Relaxed crystal structures

LaAl3 (P63/mmc), relaxed in r2SCAN:
{"group": "P6_3/mmc", "cell": {"a": 5.684, "c": 18.103}, "sites": [["La", "2c", "1/3", "2/3", 0.25], ["La", "4f", "1/3", "2/3", 0.0385], ["Al", "2a", 0, 0, 0], ["Al", "2b", 0, 0, 0.25], ["Al", "2d", "1/3", "2/3", 0.75], ["Al", "12k", 0.1683, 0.3366, 0.6285]]}

NaAl3 (P63/mmc), relaxed in r2SCAN:
{"group": "P6_3/mmc", "cell": {"a": 5.627, "c": 17.61}, "sites": [["Na", "2c", "1/3", "2/3", 0.25], ["Na", "4f", "1/3", "2/3", 0.0362], ["Al", "2a", 0, 0, 0], ["Al", "2b", 0, 0, 0.25], ["Al", "2d", "1/3", "2/3", 0.75], ["Al", "12k", 0.1691, 0.3382, 0.626]]}

YbAl3 (P63/mmc), relaxed in r2SCAN:
{"group": "P6_3/mmc", "cell": {"a": 5.497, "c": 17.678}, "sites": [["Yb", "2c", "1/3", "2/3", 0.25], ["Yb", "4f", "1/3", "2/3", 0.0364], ["Al", "2a", 0, 0, 0], ["Al", "2b", 0, 0, 0.25], ["Al", "2d", "1/3", "2/3", 0.75], ["Al", "12k", 0.169, 0.338, 0.6255]]}

EuAl3 (P63/mmc), relaxed in r2SCAN:
{"group": "P6_3/mmc", "cell": {"a": 5.63, "c": 17.961}, "sites": [["Eu", "2c", "1/3", "2/3", 0.25], ["Eu", "4f", "1/3", "2/3", 0.0369], ["Al", "2a", 0, 0, 0], ["Al", "2b", 0, 0, 0.25], ["Al", "2d", "1/3", "2/3", 0.75], ["Al", "12k", 0.1689, 0.3378, 0.6276]]}

YAl3 (P63/mmc), relaxed in r2SCAN:
{"group": "P6_3/mmc", "cell": {"a": 5.509, "c": 17.726}, "sites": [["Y", "2c", "1/3", "2/3", 0.25], ["Y", "4f", "1/3", "2/3", 0.0374], ["Al", "2a", 0, 0, 0], ["Al", "2b", 0, 0, 0.25], ["Al", "2d", "1/3", "2/3", 0.75], ["Al", "12k", 0.1688, 0.3376, 0.625]]}

CaAl3 (P63/mmc), relaxed in r2SCAN:
{"group": "P6_3/mmc", "cell": {"a": 6.528, "c": 4.561}, "sites": [["Ca", "2c", "1/3", "2/3", 0.25], ["Al", "6h", 0.8581, 0.7162, 0.25]]}

CaAl3 (Cmcm), relaxed in r2SCAN:
{"group": "Cmcm", "cell": {"a": 4.431, "b": 10.883, "c": 6.936}, "sites": [["Ca", "4c", 0, 0.0797, 0.25], ["Al", "4c", 0, 0.7907, 0.25], ["Al", "8f", 0, 0.3774, 0.0579]]}

NaAl3 (Cmcm), relaxed in r2SCAN:
{"group": "Cmcm", "cell": {"a": 4.548, "b": 10.421, "c": 6.856}, "sites": [["Na", "4c", 0, 0.0797, 0.25], ["Al", "4c", 0, 0.7917, 0.25], ["Al", "8f", 0, 0.3716, 0.0541]]}
